Relaxed structures from a DFT study of a regular O atom near the interface of amorphous HfO2 on amorphous In2O3

They can include metastable forms and reference structures, such as a clean host or a free molecule. Learned potentials proposed many of the starting structures, and made any amorphous part.

A reaction's end (HHf40In52O158, charge +1), relaxed in r2SCAN:
251
Lattice="11 0 0 0 11 0 0 0 26.2338" pbc="T T T"
O 10.883 9.492 0.007
Hf 7.719 8.138 0.22
Hf 5.569 5.494 0.326
O 9.527 7.15 0.268
O 5.838 9.471 0.255
O 10.988 4.576 0.406
O 3.88 6.462 0.517
In 9.837 0.234 0.643
O 1.062 0.839 0.566
In 1.8 5.7 0.593
O 7.733 0.871 0.749
O 2.72 3.686 0.988
O 2.789 9.689 1.111
In 5.728 0.348 1.391
In 0.762 2.911 1.406
In 4.308 8.299 1.412
O 3.783 1.282 1.591
O 6.49 7.187 1.634
O 8.664 9.34 1.67
O 9.902 1.993 1.895
In 10.725 8.331 1.898
In 7.926 2.872 2.044
O 5.576 4.612 2.1
O 1.518 7.262 2.079
In 2.122 0.16 2.45
O 6.1 2.022 2.641
In 4.189 3.075 2.697
O 1.009 4.764 2.89
O 8.245 4.729 3.032
O 0.194 10.197 3.056
O 5.615 10.173 3.227
O 1.368 1.963 3.286
In 7.481 9.193 3.336
In 6.483 5.948 3.45
O 4.256 7.503 3.392
In 10.145 5.345 3.602
O 10.047 7.468 3.749
In 2.36 6.448 3.787
In 10.287 1.444 3.922
O 8.247 2.007 4.097
O 3.502 4.517 4.17
O 7.164 7.58 4.493
O 2.668 10.567 4.501
In 6.332 0.957 4.572
O 4.341 2.001 4.652
In 1.58 3.611 4.652
O 10.434 3.435 4.785
In 4.223 9.053 4.843
O 7.883 10.441 4.944
In 0.776 9.584 5.021
O 2.231 8.054 5.275
O 6.4 5.013 5.413
In 8.277 3.598 5.5
O 1.286 5.594 5.56
In 8.954 7.528 5.649
O 10.71 0.474 5.694
O 9.213 5.499 5.653
In 4.787 3.715 5.82
In 3.192 0.871 6.136
O 6.684 2.391 6.228
O 5.085 10.686 6.168
O 1.832 2.562 6.437
O 10.36 8.902 6.472
O 4.604 7.908 6.629
In 8.985 10.559 6.663
In 10.759 4.934 6.966
In 2.616 6.738 6.986
In 6.008 6.338 7.141
O 4.164 5.195 7.242
O 7.568 7.895 7.177
In 0.321 1.601 7.528
O 4.203 2.333 7.476
O 9.642 3.119 7.451
O 1.877 10.903 7.623
In 6 1.373 7.89
In 5.712 9.334 7.857
O 1.542 5.016 8.135
O 7.398 10.764 8.086
O 10.052 6.437 8.269
O 10.115 0.117 8.396
In 2.961 3.622 8.537
O 7.271 5.148 8.601
O 1.68 7.707 8.566
In 0.382 9.306 8.565
O 4.706 10.948 9.029
In 8.259 7.172 9.068
O 5.928 7.649 9.095
In 8.707 3.526 9.35
O 1.494 2.176 9.365
In 2.661 0.359 9.609
O 6.624 2.379 9.622
In 0.661 6.094 9.671
O 9.564 8.857 9.676
In 8.624 10.812 9.983
O 10.419 4.42 10.088
O 4.03 4.191 10.191
In 6.022 4.475 10.178
O 1.336 10 10.449
O 9.334 1.817 10.631
In 5.581 0.816 10.876
O 6.68 10.003 10.879
In 0.361 2.879 11.089
In 5.677 8.009 11.14
O 7.903 7.306 11.168
O 3.603 1.147 11.349
O 7.81 4.265 11.318
O 3.571 7.445 11.256
O 0.456 7.159 11.429
O 1.672 4.71 11.577
O 5.711 5.906 11.736
In 9.677 8.268 11.788
In 3.637 5.429 11.95
In 1.992 8.61 11.851
O 9.055 10.288 12.045
In 8.288 2.588 12.43
O 6.728 1.205 12.518
O 0.965 1.58 12.743
In 7.634 5.873 12.738
O 10.233 3.654 12.899
In 0.161 5.508 12.879
In 3.048 2.235 13.052
O 4.434 3.741 13.156
O 5.859 8.666 13.19
In 7.221 10.271 13.208
O 0.214 9.032 13.308
In 10.526 10.993 13.287
O 9.47 6.798 13.386
O 3.143 9.117 13.521
O 9.27 1.541 14.014
O 7.211 3.499 14.184
O 1.619 3.871 14.243
O 3.887 6.164 14.212
O 3.652 1.006 14.617
Hf 0.111 2.62 14.611
O 6.667 6.026 14.584
Hf 4.571 8.129 14.642
O 0.732 6.382 14.703
O 8.728 9.269 14.67
Hf 5.404 4.305 14.828
In 2.246 10.407 14.845
O 6.9 0.352 15.145
O 0.502 0.505 15.141
Hf 10.446 8.017 15.108
Hf 2.356 5.41 15.452
Hf 7.939 2.207 15.612
O 9.692 3.624 15.657
O 1.303 8.692 15.715
O 3.601 3.858 15.942
O 6.165 8.419 15.856
O 3.869 9.714 16.072
Hf 4.927 0.616 16.197
O 9.241 6.529 16.246
O 5.899 2.616 16.254
Hf 7.171 6.846 16.443
Hf 8.097 10.076 16.468
O 9.149 0.835 16.589
O 0.899 2.43 16.605
O 3.481 7.079 16.553
O 5.661 5.406 16.753
O 10.087 9.365 16.86
H 4.132 6.57 17.07
Hf 9.409 4.739 17.286
O 1.719 5.057 17.335
Hf 0.085 0.767 17.41
O 8.039 3.239 17.468
Hf 2.241 8.555 17.462
O 6.262 10.719 17.471
O 3.663 1.164 17.627
Hf 2.572 3.12 17.662
O 7.861 8.375 17.743
O 1.524 10.409 17.878
Hf 6.252 3.996 18.017
O 7.664 5.624 18.233
O 0.659 7.497 18.158
O 4.409 3.441 18.556
O 10.616 4.455 18.791
Hf 9.902 8.628 18.796
O 8.501 10.378 18.804
O 10.089 1.562 19.04
O 1.509 1.674 18.961
Hf 6.582 9.678 19.118
O 3.191 9.069 19.234
Hf 2.949 0.17 19.404
Hf 1.207 5.826 19.384
O 5.845 7.837 19.354
O 3.15 6.316 19.51
O 2.144 3.907 19.628
O 9.077 7.19 19.893
O 4.992 10.735 19.91
Hf 0.248 2.926 20.144
O 6.149 4.463 20.078
Hf 7.164 6.401 20.218
O 10.516 9.883 20.234
Hf 8.955 0.59 20.431
Hf 4.113 3.651 20.534
Hf 4.042 7.665 20.527
O 7.224 1.789 20.591
O 0.537 7.393 20.676
O 3.672 1.696 20.792
O 7.213 10.227 21.047
O 0.302 4.896 21.186
O 1.936 10.745 21.216
O 9.596 2.475 21.346
O 8.448 5.122 21.278
O 5.5 6.647 21.503
Hf 5.656 0.762 21.556
Hf 0.86 9.086 21.734
Hf 7.473 3.477 21.834
Hf 9.916 6.518 21.846
O 1.106 2.457 21.993
O 3.217 4.723 21.966
O 7.817 7.58 21.984
O 5.394 2.838 22.144
O 2.8 8.046 22.054
O 9.348 0.105 22.371
O 10.026 8.512 22.638
O 4.267 10.912 22.726
Hf 2.487 1.054 22.829
Hf 8.063 9.545 22.882
Hf 1.335 4.432 23.028
O 6.477 4.774 23.188
O 0.647 6.436 23.225
Hf 10.245 1.769 23.295
Hf 6.519 6.791 23.389
O 6.796 0.312 23.497
O 8.226 2.761 23.514
Hf 4.456 4.398 23.616
O 6.173 8.823 23.626
O 0.83 0.583 23.832
O 3.008 2.82 23.806
O 1.169 9.022 23.822
O 9.201 6.27 23.89
O 10.768 3.641 24.005
O 4.589 6.431 23.973
Hf 2.641 7.301 24.023
O 2.524 5.22 24.498
Hf 5.042 10.291 24.537
Hf 10.483 7.859 24.69
O 8.587 8.998 24.796
O 3.156 0.43 24.866
O 3.536 8.91 24.919
O 9.37 1.099 25.022
Hf 7.448 1.763 25.111
In 9.407 4.739 25.323
O 6.908 6.545 25.423
O 4.995 3.88 25.506
O 5.501 1.121 25.575
O 1.285 7.356 25.61
Hf 1.787 10.096 25.555
In 3.557 2.245 25.875
O 7.854 3.582 26.182

A reaction's end (HHf40In52O158, charge +1), relaxed in r2SCAN:
251
Lattice="11 0 0 0 11 0 0 0 26.2338" pbc="T T T"
O 10.876 9.491 0.014
Hf 7.706 8.143 0.229
Hf 5.539 5.502 0.326
O 9.518 7.153 0.278
O 5.835 9.476 0.251
O 10.983 4.573 0.405
O 3.857 6.474 0.533
In 9.831 0.237 0.631
O 1.062 0.834 0.562
In 1.783 5.708 0.626
O 7.731 0.865 0.738
O 2.714 3.686 0.992
O 2.793 9.686 1.12
In 5.727 0.35 1.387
In 0.758 2.909 1.408
In 4.32 8.304 1.437
O 3.779 1.28 1.592
O 6.463 7.207 1.645
O 8.656 9.338 1.678
O 9.898 1.99 1.887
In 10.71 8.341 1.916
In 7.925 2.879 2.039
O 5.567 4.619 2.098
O 1.501 7.277 2.1
In 2.121 0.16 2.457
O 6.099 2.026 2.632
In 4.186 3.077 2.697
O 1.011 4.772 2.884
O 8.252 4.751 2.987
O 0.189 10.204 3.067
O 5.61 10.171 3.219
O 1.365 1.964 3.284
In 7.472 9.189 3.344
In 6.493 5.941 3.449
O 4.245 7.506 3.41
In 10.142 5.343 3.602
In 2.353 6.456 3.802
O 10.034 7.465 3.756
In 10.28 1.437 3.915
O 8.243 2.021 4.091
O 3.498 4.515 4.173
O 7.157 7.576 4.501
O 2.667 10.569 4.502
In 6.333 0.961 4.567
O 4.346 2 4.647
In 1.574 3.613 4.653
O 10.431 3.432 4.765
In 4.22 9.053 4.858
O 7.885 10.45 4.937
In 0.779 9.595 5.035
O 2.228 8.06 5.294
O 6.412 5.004 5.41
In 8.292 3.583 5.529
O 1.281 5.595 5.562
O 10.704 0.479 5.694
O 9.218 5.492 5.657
In 8.954 7.524 5.653
In 4.792 3.714 5.815
In 3.196 0.873 6.135
O 6.688 2.382 6.231
O 5.085 10.681 6.167
O 1.832 2.564 6.438
O 10.357 8.903 6.475
O 4.607 7.906 6.641
In 8.981 10.557 6.664
In 10.76 4.947 6.985
In 2.622 6.739 6.998
In 6.016 6.335 7.14
O 4.172 5.193 7.239
O 7.573 7.892 7.18
O 9.64 3.12 7.438
In 0.322 1.596 7.526
O 4.208 2.331 7.468
O 1.876 10.9 7.613
In 6 1.366 7.891
In 5.715 9.329 7.869
O 1.554 5.023 8.134
O 7.397 10.759 8.084
O 10.063 6.45 8.285
O 10.114 0.118 8.395
In 2.959 3.613 8.526
O 7.283 5.142 8.594
O 1.683 7.705 8.575
In 0.378 9.297 8.567
O 4.705 10.948 9.027
In 8.262 7.174 9.077
O 5.943 7.645 9.103
In 8.709 3.514 9.347
O 1.498 2.17 9.361
In 2.661 0.353 9.605
O 6.633 2.371 9.621
In 0.679 6.084 9.69
O 9.565 8.862 9.679
O 10.432 4.398 10.049
In 8.624 10.813 9.987
O 4.043 4.164 10.176
In 6.035 4.466 10.168
O 1.338 9.996 10.442
O 9.337 1.817 10.633
In 5.579 0.816 10.881
O 6.68 10.006 10.866
In 0.362 2.876 11.086
In 5.668 8.012 11.149
O 7.918 7.316 11.177
O 3.566 7.441 11.225
O 7.821 4.261 11.32
O 3.598 1.129 11.353
O 0.462 7.16 11.441
O 1.671 4.729 11.543
O 5.724 5.904 11.703
In 9.69 8.28 11.791
In 2.002 8.612 11.844
In 3.654 5.418 11.911
O 9.053 10.299 12.048
In 8.29 2.58 12.43
O 6.731 1.194 12.523
O 0.961 1.582 12.746
In 7.643 5.883 12.728
O 10.239 3.672 12.892
In 0.191 5.518 12.903
In 3.052 2.245 13.045
O 4.475 3.714 13.127
O 5.835 8.66 13.188
In 7.206 10.245 13.195
O 0.21 9.042 13.294
In 10.508 10.993 13.323
O 9.491 6.797 13.394
O 3.125 9.09 13.541
O 9.284 1.559 14.024
O 3.922 6.128 14.089
O 7.235 3.469 14.193
O 1.643 3.897 14.191
O 3.658 1.017 14.615
Hf 0.13 2.663 14.593
O 6.67 6.011 14.569
Hf 4.531 8.118 14.703
O 8.74 9.293 14.653
Hf 5.444 4.266 14.813
O 0.745 6.363 14.774
In 2.246 10.431 14.829
O 6.9 0.343 15.149
Hf 10.426 8.02 15.106
O 0.52 0.569 15.161
Hf 2.484 5.485 15.358
Hf 7.965 2.186 15.628
O 9.697 3.634 15.662
O 1.203 8.802 15.703
O 6.193 8.434 15.835
O 3.6 3.846 15.915
O 3.876 9.75 16.069
Hf 4.961 0.601 16.172
O 9.198 6.518 16.244
O 5.919 2.591 16.265
O 3.353 7.165 16.315
Hf 7.133 6.827 16.447
Hf 8.082 10.044 16.471
O 9.16 0.8 16.591
O 0.92 2.517 16.614
O 5.709 5.333 16.718
O 10.035 9.3 16.868
Hf 9.39 4.749 17.284
Hf 0.114 0.788 17.384
Hf 2.257 8.503 17.372
O 8.065 3.215 17.489
O 2.059 5.186 17.462
O 6.258 10.711 17.485
O 3.691 1.17 17.63
Hf 2.644 3.002 17.657
H 2.906 5.583 17.757
O 7.825 8.354 17.77
O 1.53 10.413 17.838
Hf 6.276 3.978 18.026
O 0.665 7.468 18.179
O 7.659 5.609 18.257
O 4.418 3.477 18.559
O 10.723 4.499 18.696
Hf 9.9 8.618 18.804
O 8.503 10.365 18.805
O 1.519 1.645 18.945
O 10.1 1.569 19.022
Hf 6.583 9.656 19.122
O 3.155 9.02 19.19
Hf 2.93 0.108 19.391
O 5.835 7.823 19.372
Hf 1.175 5.864 19.5
O 2.141 3.878 19.628
O 3.146 6.282 19.587
O 9.084 7.173 19.906
O 4.96 10.665 19.928
Hf 0.263 2.924 20.12
O 6.147 4.46 20.099
Hf 7.152 6.395 20.228
O 10.517 9.879 20.242
Hf 8.952 0.593 20.415
Hf 4.098 3.65 20.54
Hf 4.041 7.684 20.537
O 7.208 1.783 20.579
O 0.526 7.404 20.732
O 3.689 1.681 20.758
O 7.205 10.225 21.045
O 0.269 4.892 21.187
O 1.945 10.736 21.206
O 9.597 2.476 21.322
O 8.437 5.12 21.298
Hf 5.639 0.75 21.54
O 5.489 6.652 21.522
Hf 7.449 3.473 21.829
Hf 0.848 9.107 21.765
Hf 9.881 6.529 21.882
O 1.103 2.457 21.974
O 3.196 4.711 21.977
O 7.813 7.579 21.992
O 2.792 8.054 22.068
O 5.374 2.829 22.153
O 9.334 0.108 22.356
O 10.012 8.522 22.664
O 4.258 10.916 22.729
Hf 2.483 1.058 22.826
Hf 8.049 9.552 22.888
Hf 1.323 4.428 23.044
O 6.465 4.768 23.194
O 0.621 6.42 23.245
Hf 10.233 1.767 23.275
Hf 6.514 6.786 23.401
O 6.787 0.304 23.496
O 8.216 2.746 23.498
Hf 4.444 4.394 23.622
O 6.16 8.818 23.625
O 0.817 0.57 23.794
O 2.985 2.817 23.815
O 1.161 9.014 23.841
O 9.171 6.274 23.908
O 10.753 3.632 24.005
O 4.585 6.423 23.997
Hf 2.634 7.297 24.038
O 2.514 5.217 24.502
Hf 5.035 10.289 24.538
Hf 10.471 7.864 24.713
O 8.57 9.003 24.807
O 3.141 0.426 24.865
O 3.532 8.907 24.923
O 9.366 1.091 25.006
Hf 7.443 1.757 25.103
In 9.399 4.737 25.33
O 6.894 6.545 25.438
O 4.98 3.88 25.512
O 5.492 1.122 25.571
O 1.279 7.354 25.624
Hf 1.79 10.086 25.573
In 3.546 2.24 25.88
O 7.853 3.568 26.171

A reaction's end (HHf40In52O158, charge +1), relaxed in r2SCAN:
251
Lattice="11 0 0 0 11 0 0 0 26.2338" pbc="T T T"
O 10.873 9.472 0.004
Hf 7.738 8.112 0.223
Hf 5.617 5.455 0.345
O 9.538 7.124 0.254
O 5.844 9.447 0.256
O 0.036 4.556 0.384
O 3.926 6.426 0.511
In 9.842 0.235 0.633
O 1.054 0.804 0.589
In 1.837 5.692 0.555
O 7.734 0.875 0.743
O 2.744 3.673 0.993
O 2.804 9.65 1.122
In 5.74 0.325 1.401
In 0.779 2.907 1.431
In 4.331 8.264 1.42
O 3.79 1.257 1.596
O 6.522 7.143 1.624
O 8.669 9.325 1.664
O 9.908 1.989 1.896
In 10.736 8.31 1.906
In 7.931 2.864 2.064
O 5.596 4.579 2.119
O 1.529 7.227 2.059
In 2.13 0.136 2.459
O 6.107 1.996 2.648
In 4.194 3.049 2.714
O 1.014 4.737 2.897
O 8.268 4.735 3.003
O 0.209 10.163 3.061
O 5.631 10.143 3.225
O 1.38 1.942 3.296
In 7.506 9.179 3.346
O 4.272 7.475 3.393
In 6.508 5.923 3.464
In 10.157 5.325 3.627
In 2.365 6.422 3.783
O 10.05 7.45 3.751
In 10.289 1.429 3.923
O 8.249 2.001 4.105
O 3.505 4.498 4.178
O 7.176 7.566 4.497
O 2.681 10.547 4.504
In 6.339 0.939 4.585
O 4.352 1.984 4.659
In 1.579 3.596 4.67
O 10.435 3.411 4.779
In 4.235 9.03 4.847
O 7.899 10.434 4.943
In 0.79 9.571 5.035
O 2.242 8.03 5.266
O 6.42 4.991 5.421
In 8.301 3.565 5.545
O 1.273 5.58 5.562
O 10.715 0.457 5.692
O 9.226 5.479 5.67
In 8.963 7.509 5.664
In 4.799 3.7 5.826
In 3.202 0.853 6.144
O 6.69 2.368 6.241
O 5.093 10.666 6.167
O 1.838 2.544 6.444
O 10.366 8.887 6.475
O 4.611 7.896 6.636
In 8.99 10.543 6.671
In 10.76 4.935 7.011
In 2.621 6.723 6.988
O 4.175 5.183 7.239
In 6.015 6.325 7.15
O 7.574 7.88 7.186
O 9.63 3.104 7.435
In 0.326 1.583 7.53
O 4.209 2.322 7.477
O 1.879 10.884 7.615
In 6 1.36 7.906
In 5.712 9.32 7.875
O 1.564 5.016 8.135
O 7.399 10.752 8.088
O 10.071 6.459 8.291
O 10.117 0.108 8.397
In 2.966 3.606 8.543
O 7.277 5.137 8.6
O 1.693 7.696 8.569
In 0.379 9.28 8.574
O 4.702 10.941 9.03
In 8.262 7.164 9.085
O 5.935 7.637 9.113
In 8.694 3.504 9.344
O 1.5 2.162 9.362
In 2.657 0.344 9.61
O 6.619 2.371 9.635
In 0.694 6.075 9.7
O 9.557 8.859 9.678
O 10.441 4.377 9.996
In 8.617 10.81 9.987
O 4.036 4.186 10.191
In 6.027 4.479 10.187
O 1.336 9.984 10.442
O 9.322 1.815 10.631
In 5.567 0.813 10.892
O 6.663 10.003 10.877
In 0.352 2.884 11.079
O 7.91 7.309 11.185
In 5.666 8.006 11.165
O 7.824 4.274 11.312
O 3.559 7.439 11.259
O 3.587 1.128 11.36
O 0.454 7.153 11.444
O 1.665 4.729 11.539
O 5.721 5.902 11.74
In 9.681 8.279 11.789
In 1.986 8.611 11.865
In 3.643 5.426 11.954
O 9.032 10.303 12.041
In 8.268 2.591 12.422
O 6.712 1.198 12.54
O 0.956 1.603 12.738
In 7.647 5.877 12.754
O 10.226 3.688 12.874
In 0.213 5.521 12.931
In 3.036 2.261 13.043
O 4.452 3.724 13.127
O 5.827 8.662 13.205
In 7.189 10.252 13.202
In 10.484 0.012 13.311
O 0.184 9.057 13.265
O 9.487 6.803 13.401
O 3.12 9.107 13.55
O 9.252 1.578 14.011
O 7.199 3.518 14.178
O 1.61 3.946 14.222
O 3.95 6.117 14.174
O 3.647 1.058 14.635
Hf 0.118 2.686 14.585
O 6.679 6.049 14.6
O 8.713 9.324 14.639
Hf 4.522 8.121 14.714
Hf 5.392 4.333 14.813
O 0.752 6.423 14.763
In 2.237 10.479 14.807
O 0.491 0.594 15.129
Hf 10.404 8.033 15.089
O 6.865 0.36 15.186
Hf 2.428 5.52 15.507
Hf 7.929 2.224 15.603
O 9.682 3.656 15.645
O 1.175 8.854 15.643
O 3.589 3.866 15.929
O 6.169 8.461 15.867
O 3.843 9.777 16.077
Hf 4.927 0.626 16.205
O 9.182 6.537 16.249
O 5.901 2.622 16.272
O 3.343 7.198 16.372
Hf 7.112 6.848 16.473
Hf 8.079 10.076 16.457
O 9.129 0.834 16.573
O 0.899 2.509 16.613
O 5.678 5.365 16.742
O 10.024 9.325 16.837
Hf 9.394 4.766 17.275
Hf 2.199 8.557 17.31
Hf 0.065 0.836 17.367
O 1.83 5.106 17.41
O 8.059 3.236 17.465
Hf 2.595 3.146 17.649
O 6.215 10.728 17.57
O 3.693 1.171 17.677
O 7.86 8.383 17.752
O 1.478 10.486 17.78
Hf 6.27 3.989 18.01
O 0.632 7.466 18.087
O 7.658 5.608 18.263
O 4.411 3.506 18.552
H 3.712 6.285 18.605
O 10.648 4.512 18.768
Hf 9.926 8.617 18.777
O 8.541 10.383 18.779
O 10.081 1.607 19.028
O 1.511 1.701 18.982
Hf 6.658 9.589 19.09
O 5.847 7.745 19.199
O 2.95 9.069 19.157
Hf 2.862 0.148 19.346
Hf 1.205 5.831 19.361
O 3.267 6.47 19.448
O 2.177 3.94 19.644
O 9.023 7.24 19.905
Hf 0.25 2.948 20.142
O 6.134 4.449 20.121
Hf 7.132 6.391 20.245
O 10.543 9.895 20.214
O 4.9 10.173 20.2
Hf 8.975 0.583 20.411
Hf 4.156 3.564 20.539
Hf 4.172 8.09 20.521
O 3.869 1.569 20.617
O 7.196 1.742 20.582
O 0.517 7.393 20.618
O 7.28 10.197 21.019
O 0.304 4.897 21.173
O 8.466 5.097 21.244
O 1.931 10.778 21.229
O 9.594 2.473 21.343
O 5.483 6.856 21.471
Hf 5.679 0.651 21.582
Hf 0.864 9.088 21.696
Hf 7.458 3.458 21.805
Hf 9.909 6.51 21.83
O 3.241 4.669 21.947
O 1.14 2.453 21.968
O 7.839 7.539 22.028
O 2.808 8.078 21.985
O 5.387 2.777 22.182
O 9.362 0.103 22.364
O 10.04 8.509 22.617
O 4.238 10.948 22.779
Hf 2.445 1.034 22.883
Hf 8.092 9.534 22.874
Hf 1.35 4.426 23.007
O 6.44 4.822 23.074
O 0.709 6.458 23.163
Hf 10.219 1.779 23.298
Hf 6.454 6.829 23.383
O 6.788 0.319 23.46
O 8.204 2.786 23.514
Hf 4.455 4.377 23.603
O 6.165 8.86 23.594
O 3.001 2.804 23.82
O 1.181 9.045 23.791
O 0.797 0.608 23.87
O 9.292 6.254 23.893
O 4.548 6.429 23.916
O 10.777 3.647 23.98
Hf 2.63 7.299 23.965
O 2.521 5.214 24.488
Hf 5.029 10.284 24.56
Hf 10.497 7.86 24.672
O 8.589 8.978 24.785
O 3.131 0.412 24.914
O 3.541 8.892 24.896
O 9.343 1.109 25.016
Hf 7.431 1.791 25.118
In 9.436 4.742 25.34
O 6.899 6.54 25.392
O 5.034 3.863 25.485
O 5.503 1.106 25.577
O 1.308 7.373 25.585
Hf 1.792 10.048 25.587
In 3.569 2.235 25.886
O 7.854 3.602 26.189

A reaction's end (HHf40In52O158, charge +1), relaxed in r2SCAN:
251
Lattice="11 0 0 0 11 0 0 0 26.2338" pbc="T T T"
O 10.871 9.473 0.005
O 9.52 7.117 0.244
Hf 7.712 8.126 0.213
Hf 5.597 5.462 0.345
O 5.838 9.454 0.253
O 0.01 4.564 0.395
O 3.905 6.433 0.511
In 9.838 0.226 0.639
O 1.06 0.812 0.576
In 1.816 5.692 0.572
O 7.729 0.859 0.752
O 2.724 3.67 0.994
O 2.797 9.659 1.12
In 5.727 0.327 1.4
In 0.763 2.907 1.426
In 4.321 8.271 1.418
O 3.779 1.258 1.603
O 6.502 7.158 1.63
O 8.666 9.313 1.664
O 9.901 1.982 1.895
In 10.725 8.308 1.901
In 7.925 2.863 2.056
O 5.583 4.588 2.119
O 1.519 7.235 2.071
In 2.121 0.137 2.459
O 6.1 2.002 2.643
In 4.188 3.053 2.708
O 1.012 4.74 2.893
O 8.264 4.735 2.997
O 0.198 10.167 3.057
O 5.626 10.146 3.227
O 1.368 1.941 3.292
In 7.496 9.174 3.342
O 4.261 7.48 3.393
In 6.505 5.924 3.459
In 10.154 5.324 3.62
In 2.362 6.423 3.785
O 10.046 7.449 3.751
In 10.282 1.424 3.922
O 8.244 2 4.099
O 3.501 4.494 4.177
O 7.169 7.564 4.5
O 2.674 10.543 4.503
In 6.337 0.936 4.577
O 4.347 1.978 4.655
In 1.576 3.592 4.664
O 10.432 3.411 4.775
In 4.232 9.029 4.849
O 7.9 10.432 4.937
In 0.784 9.564 5.027
O 2.24 8.029 5.272
O 6.418 4.984 5.413
In 8.294 3.564 5.534
O 1.271 5.577 5.557
O 10.713 0.451 5.69
O 9.221 5.476 5.667
In 8.962 7.506 5.659
In 4.798 3.692 5.82
In 3.2 0.846 6.14
O 6.688 2.363 6.236
O 5.091 10.66 6.169
O 1.836 2.538 6.441
O 10.366 8.881 6.473
O 4.613 7.888 6.638
In 8.989 10.536 6.668
In 10.759 4.925 7
In 2.623 6.717 6.984
In 6.018 6.317 7.139
O 4.176 5.175 7.232
O 7.574 7.876 7.183
O 9.633 3.089 7.423
In 0.328 1.57 7.525
O 4.21 2.31 7.473
O 1.88 10.875 7.618
In 6 1.343 7.895
In 5.716 9.306 7.88
O 1.566 5.009 8.122
O 7.399 10.739 8.084
O 10.077 6.454 8.281
O 10.118 0.096 8.397
In 2.967 3.598 8.531
O 7.285 5.125 8.579
O 1.702 7.691 8.569
In 0.388 9.277 8.57
O 4.703 10.927 9.03
In 8.266 7.151 9.074
O 5.944 7.623 9.12
In 8.702 3.479 9.327
O 1.509 2.149 9.355
In 2.663 0.332 9.613
O 6.628 2.354 9.623
In 0.697 6.069 9.684
O 9.566 8.85 9.679
O 10.449 4.361 9.975
In 8.615 10.787 9.993
O 4.048 4.18 10.169
In 6.038 4.467 10.162
O 1.341 9.975 10.454
O 9.334 1.782 10.624
In 5.576 0.79 10.884
O 6.684 9.988 10.862
In 0.363 2.87 11.062
O 7.933 7.285 11.177
In 5.698 7.993 11.178
O 7.841 4.248 11.275
O 3.587 7.439 11.292
O 3.599 1.109 11.365
O 0.479 7.143 11.43
O 1.686 4.707 11.513
O 5.745 5.88 11.731
In 9.703 8.261 11.773
In 3.662 5.41 11.932
In 2.005 8.606 11.879
O 9.03 10.269 12.081
In 8.277 2.569 12.398
O 6.72 1.184 12.528
O 0.968 1.596 12.725
In 7.691 5.833 12.721
O 10.23 3.669 12.841
In 0.237 5.487 12.895
In 3.048 2.241 13.049
O 4.448 3.717 13.114
O 5.838 8.683 13.212
In 7.203 10.258 13.245
In 10.527 0.011 13.276
O 0.205 9.044 13.261
O 9.525 6.791 13.387
O 3.108 9.109 13.588
O 9.263 1.568 13.997
O 7.192 3.535 14.127
O 1.599 3.934 14.219
O 4.019 6.103 14.184
Hf 0.116 2.661 14.579
O 6.772 6.065 14.564
O 3.636 1.069 14.669
O 0.826 6.452 14.66
Hf 4.526 8.126 14.727
Hf 5.398 4.38 14.782
O 8.76 9.281 14.77
In 2.244 10.46 14.883
Hf 10.463 7.997 15.039
O 0.49 0.559 15.115
O 6.885 0.403 15.172
Hf 2.439 5.52 15.497
Hf 7.945 2.271 15.571
O 9.694 3.709 15.582
O 1.157 8.829 15.727
O 3.59 3.875 15.906
O 6.147 8.444 15.885
O 3.884 9.816 16.113
Hf 4.951 0.679 16.219
O 5.931 2.681 16.288
O 9.309 6.593 16.258
O 3.328 7.214 16.335
Hf 7.198 6.895 16.404
Hf 8.119 10.161 16.525
O 9.123 0.937 16.584
O 0.841 2.458 16.595
O 5.751 5.422 16.688
O 10.146 9.666 17.052
Hf 9.469 4.783 17.241
O 1.717 5.08 17.347
Hf 0.05 0.704 17.406
O 8.107 3.29 17.433
Hf 2.256 8.54 17.385
O 6.25 10.744 17.497
Hf 2.48 3.094 17.596
O 3.803 1.403 17.736
O 7.928 8.415 17.73
O 1.693 10.51 17.744
Hf 6.339 4.054 17.964
O 0.642 7.511 18.147
O 7.697 5.643 18.221
O 4.256 4.074 18.447
H 3.966 5.02 18.434
O 10.618 4.461 18.791
Hf 9.921 8.645 18.816
O 1.478 1.655 18.938
O 8.439 10.422 18.857
O 10.075 1.548 19.052
Hf 6.563 9.677 19.129
O 3.124 9.039 19.22
O 5.855 7.821 19.333
Hf 2.932 0.164 19.371
Hf 1.184 5.83 19.377
O 3.16 6.268 19.516
O 2.118 3.87 19.625
O 9.061 7.2 19.914
O 4.95 10.674 19.934
O 6.15 4.395 20.038
Hf 0.23 2.918 20.137
Hf 7.17 6.398 20.213
O 10.54 9.906 20.228
Hf 8.925 0.613 20.445
Hf 4.079 3.684 20.548
Hf 4.041 7.672 20.492
O 7.194 1.79 20.602
O 3.724 1.732 20.69
O 0.528 7.4 20.663
O 7.168 10.228 21.074
O 0.293 4.901 21.186
O 1.955 10.766 21.202
O 8.427 5.121 21.284
O 9.573 2.493 21.353
Hf 5.628 0.759 21.548
O 5.488 6.619 21.47
Hf 0.87 9.093 21.719
Hf 7.449 3.477 21.843
Hf 9.905 6.522 21.846
O 1.094 2.455 21.992
O 3.203 4.691 21.971
O 7.795 7.582 21.988
O 2.806 8.045 22.027
O 5.36 2.851 22.16
O 9.327 0.108 22.376
O 10.025 8.517 22.624
O 4.244 10.947 22.738
Hf 2.445 1.05 22.857
Hf 8.043 9.547 22.887
Hf 1.306 4.427 23.038
O 6.465 4.772 23.197
O 0.653 6.442 23.215
Hf 10.213 1.776 23.302
Hf 6.486 6.791 23.376
O 6.778 0.307 23.517
O 8.197 2.744 23.516
Hf 4.448 4.377 23.634
O 6.151 8.82 23.625
O 0.796 0.585 23.837
O 2.985 2.809 23.822
O 1.174 9.03 23.803
O 9.213 6.272 23.883
O 4.561 6.423 23.93
O 10.738 3.652 24.004
Hf 2.634 7.3 24.002
O 2.51 5.215 24.498
Hf 5.03 10.292 24.539
Hf 10.48 7.864 24.677
O 8.582 8.992 24.793
O 3.13 0.411 24.881
O 3.536 8.895 24.91
O 9.354 1.106 25.031
Hf 7.429 1.764 25.125
In 9.399 4.776 25.36
O 6.892 6.54 25.406
O 4.993 3.864 25.512
O 5.484 1.112 25.59
O 1.293 7.373 25.603
Hf 1.789 10.056 25.58
In 3.543 2.223 25.891
O 7.836 3.596 26.19
